Relaxed structures: Pmc21 AlInN2(100) [wurtzite (11-20)] on C2/c BiO2(100)

1 cell of AlInN2(100) on 1 of BiO2(100), with [001] along [010]; the film is strained by −3.5% and −3.8% in the plane and +3.1% along its normal. The learned potential PET-MAD placed the film on the substrate, for up to three pairs of terminations. DFT then relaxed up to 6 Å on each side of the interface, with the rest of the substrate held and the rest of the film rigid, and the same atoms of each slab alone.

The interface (12 Al, 16 Bi, 12 In, 24 N and 32 O atoms), relaxed in r2SCAN+rVV10:
96
Lattice="5.1653 0 0 0 5.5623 0 0 0 57.6" pbc="T T F"
Bi 3.697 1.939 7.13
O 4.634 3.796 7.598
O 0.402 1.126 7.661
O 2.357 3.048 8.625
O 3.01 0.514 8.742
Bi 1.235 1.476 9.505
Bi 3.931 4.289 9.454
O 0.382 5.327 10.345
O 4.843 2.612 10.389
O 2.124 1.957 11.318
O 3.03 4.745 11.263
Bi 3.802 1.066 12.398
Bi 1.363 3.847 12.398
O 2.144 0.163 13.494
O 3.021 2.945 13.494
O 0.334 2.335 14.468
O 4.831 5.116 14.468
Bi 1.291 0.657 15.327
Bi 3.874 3.438 15.327
O 2.917 1.76 16.187
O 2.249 4.541 16.187
O 0.438 1.15 17.161
O 4.727 3.931 17.161
Bi 3.946 0.247 18.256
Bi 1.22 3.028 18.256
O 4.727 2.126 19.352
O 0.438 4.907 19.352
O 2.249 1.516 20.326
O 2.917 4.297 20.326
Bi 3.874 2.619 21.186
Bi 1.291 5.4 21.186
O 4.831 0.941 22.045
O 0.334 3.722 22.045
O 2.144 0.331 23.019
O 3.021 3.112 23.019
Bi 1.363 2.209 24.115
Bi 3.802 4.991 24.115
O 3.04 1.325 25.181
O 2.154 4.092 25.22
O 0.36 0.732 26.272
O 4.84 3.515 26.293
Bi 3.818 1.817 27.024
Bi 1.383 4.595 27.075
O 2.943 0.152 27.897
O 2.272 2.904 27.929
Bi 0.554 1.575 29.952
O 1.043 5.219 30.469
O 3.799 1.414 30.721
N 1.274 2.597 31.757
Al 3.117 2.446 31.919
Al 0.558 4.346 31.887
N 3.917 4.078 32.011
In 0.502 1.662 33.518
In 3.104 5.238 33.5
N 0.96 5.13 33.592
N 3.516 1.759 33.66
N 1.19 2.667 35.248
Al 3.039 2.569 35.295
N 3.78 4.268 35.268
Al 0.466 4.369 35.272
In 0.473 1.683 36.965
N 3.497 1.774 36.965
N 0.911 5.17 36.964
In 3.055 5.261 36.965
Al 3.044 2.561 38.659
N 1.2 2.681 38.66
N 3.782 4.262 38.66
Al 0.46 4.382 38.66
In 0.473 1.683 40.355
N 3.497 1.774 40.355
N 0.911 5.17 40.354
In 3.055 5.261 40.355
Al 3.044 2.561 42.05
Al 0.46 4.382 42.05
N 1.2 2.681 42.05
N 3.782 4.262 42.05
In 0.473 1.683 43.746
N 3.497 1.774 43.746
N 0.911 5.17 43.745
In 3.055 5.261 43.746
Al 3.044 2.561 45.44
N 1.2 2.681 45.441
N 3.782 4.262 45.441
Al 0.46 4.382 45.44
In 0.488 1.685 47.137
N 3.507 1.781 47.124
N 0.922 5.164 47.123
In 3.07 5.26 47.137
Al 3.065 2.551 48.828
N 1.22 2.699 48.845
N 3.802 4.247 48.845
Al 0.482 4.395 48.828
In 0.436 1.642 50.476
N 3.529 1.771 50.479
N 0.946 5.175 50.479
In 3.019 5.303 50.477

The strained slab of Pmc21 AlInN2(100) [wurtzite (11-20)] alone (12 Al, 12 In and 24 N atoms), relaxed in r2SCAN+rVV10:
48
Lattice="5.1653 0 0 0 5.5623 0 0 0 32" pbc="T T F"
N 1.253 2.631 6.642
N 3.835 4.304 6.643
Al 2.991 2.764 6.977
Al 0.409 4.172 6.976
In 0.525 1.646 8.36
In 3.108 5.289 8.36
N 3.545 1.796 8.477
N 0.963 5.14 8.477
N 1.206 2.66 10.111
N 3.789 4.276 10.111
Al 3.056 2.577 10.155
Al 0.473 4.358 10.154
In 0.49 1.679 11.824
N 3.514 1.77 11.824
N 0.928 5.167 11.823
In 3.072 5.258 11.824
Al 3.061 2.557 13.518
N 1.218 2.677 13.519
N 3.799 4.258 13.519
Al 0.477 4.378 13.518
In 0.49 1.679 15.214
N 3.514 1.77 15.214
N 0.928 5.167 15.213
In 3.072 5.258 15.214
Al 3.061 2.557 16.909
N 1.218 2.677 16.909
N 3.799 4.258 16.909
Al 0.477 4.378 16.909
In 0.49 1.679 18.605
N 3.514 1.77 18.605
N 0.928 5.167 18.603
In 3.072 5.258 18.605
Al 3.061 2.557 20.299
N 1.218 2.677 20.299
N 3.799 4.258 20.3
Al 0.477 4.378 20.299
In 0.505 1.681 21.996
N 3.524 1.777 21.983
N 0.94 5.16 21.982
In 3.087 5.256 21.995
Al 3.082 2.547 23.687
N 1.237 2.695 23.704
N 3.82 4.243 23.704
Al 0.499 4.391 23.687
In 0.454 1.639 25.335
N 3.546 1.767 25.338
N 0.963 5.172 25.337
In 3.037 5.299 25.336

The interface (12 Al, 16 Bi, 12 In, 24 N and 32 O atoms), relaxed in r2SCAN+rVV10:
96
Lattice="5.1653 0 0 0 5.5623 0 0 0 56" pbc="T T F"
Bi 3.697 1.939 6.562
O 4.634 3.796 7.03
O 0.402 1.126 7.093
O 2.357 3.048 8.057
O 3.01 0.514 8.175
Bi 1.235 1.476 8.937
Bi 3.931 4.289 8.886
O 4.843 2.612 9.822
O 0.382 5.327 9.777
O 2.124 1.957 10.75
O 3.03 4.745 10.695
Bi 3.802 1.066 11.83
Bi 1.363 3.847 11.83
O 2.144 0.163 12.926
O 3.021 2.945 12.926
O 0.334 2.335 13.9
O 4.831 5.116 13.9
Bi 1.291 0.657 14.759
Bi 3.874 3.438 14.759
O 2.917 1.76 15.619
O 2.249 4.541 15.619
O 0.438 1.15 16.593
O 4.727 3.931 16.593
Bi 3.946 0.247 17.689
Bi 1.22 3.028 17.689
O 4.727 2.126 18.784
O 0.438 4.907 18.784
O 2.249 1.516 19.758
O 2.917 4.297 19.758
Bi 3.874 2.619 20.618
Bi 1.291 5.4 20.618
O 4.831 0.941 21.477
O 0.334 3.722 21.477
O 2.144 0.331 22.451
O 3.021 3.112 22.451
Bi 1.363 2.209 23.547
Bi 3.802 4.991 23.547
O 3.096 1.352 24.58
O 2.109 4.103 24.632
O 0.392 0.706 25.714
O 4.805 3.498 25.695
Bi 3.897 1.779 26.455
Bi 1.294 4.552 26.519
O 2.964 0.064 27.179
O 2.144 2.765 27.181
O 4.63 2.028 28.421
O 0.667 4.899 28.566
Bi 1.446 1.389 28.896
In 3.871 2.399 30.632
In 1.248 4.319 30.623
N 3.334 4.39 30.792
N 0.778 2.262 30.868
N 3.139 1.328 32.324
N 0.54 5.311 32.35
Al 3.853 5.178 32.386
Al 1.297 1.432 32.458
N 0.848 2.224 34.116
In 3.861 2.32 34.058
In 1.283 4.315 34.063
N 3.432 4.415 34.106
N 3.163 1.327 35.782
Al 1.319 1.446 35.782
Al 3.901 5.188 35.781
N 0.579 5.308 35.782
N 0.869 2.235 37.476
In 3.89 2.326 37.477
In 1.307 4.309 37.477
N 3.448 4.4 37.477
N 3.163 1.327 39.173
Al 1.319 1.446 39.172
Al 3.901 5.188 39.172
N 0.579 5.308 39.172
N 0.869 2.235 40.867
In 3.89 2.326 40.868
In 1.307 4.309 40.868
N 3.448 4.4 40.868
N 3.163 1.327 42.563
Al 1.319 1.446 42.562
Al 3.901 5.188 42.562
N 0.579 5.308 42.563
N 0.869 2.235 44.257
In 3.89 2.326 44.258
In 1.307 4.309 44.258
N 3.448 4.4 44.258
Al 1.327 1.429 45.92
Al 3.908 5.206 45.921
N 3.177 1.344 45.969
N 0.593 5.291 45.969
N 0.832 2.219 47.596
N 3.413 4.418 47.598
In 3.855 2.361 47.715
In 1.273 4.276 47.716
Al 1.383 1.241 49.082
Al 3.964 5.398 49.083
N 3.117 1.372 49.42
N 0.535 5.267 49.419

The strained slab of Pmc21 AlInN2(100) [wurtzite (11-20)] alone (12 Al, 12 In and 24 N atoms), relaxed in r2SCAN+rVV10:
48
Lattice="5.1653 0 0 0 5.5623 0 0 0 32" pbc="T T F"
In 3.922 2.359 6.643
In 1.339 4.287 6.643
N 0.837 2.253 6.659
N 3.42 4.393 6.659
N 3.144 1.312 8.286
Al 1.3 1.466 8.305
Al 3.883 5.18 8.305
N 0.561 5.334 8.286
N 0.864 2.232 10.019
In 3.881 2.321 9.993
In 1.298 4.324 9.993
N 3.446 4.413 10.019
N 3.167 1.332 11.7
Al 1.323 1.452 11.7
Al 3.904 5.193 11.7
N 0.583 5.314 11.7
N 0.872 2.24 13.395
In 3.894 2.331 13.396
In 1.31 4.315 13.396
N 3.452 4.406 13.396
N 3.167 1.332 15.091
Al 1.323 1.452 15.09
Al 3.904 5.193 15.09
N 0.583 5.314 15.091
N 0.872 2.24 16.785
In 3.894 2.331 16.786
In 1.31 4.315 16.786
N 3.452 4.406 16.786
N 3.167 1.332 18.481
Al 1.323 1.452 18.48
Al 3.904 5.193 18.48
N 0.583 5.314 18.481
N 0.872 2.24 20.175
In 3.894 2.331 20.176
In 1.31 4.315 20.176
N 3.452 4.406 20.177
Al 1.331 1.435 21.839
Al 3.912 5.212 21.839
N 3.18 1.35 21.887
N 0.596 5.297 21.887
N 0.836 2.224 23.514
N 3.417 4.424 23.516
In 3.859 2.367 23.633
In 1.277 4.282 23.634
Al 1.386 1.247 25
Al 3.968 5.404 25.001
N 3.121 1.377 25.338
N 0.538 5.273 25.338
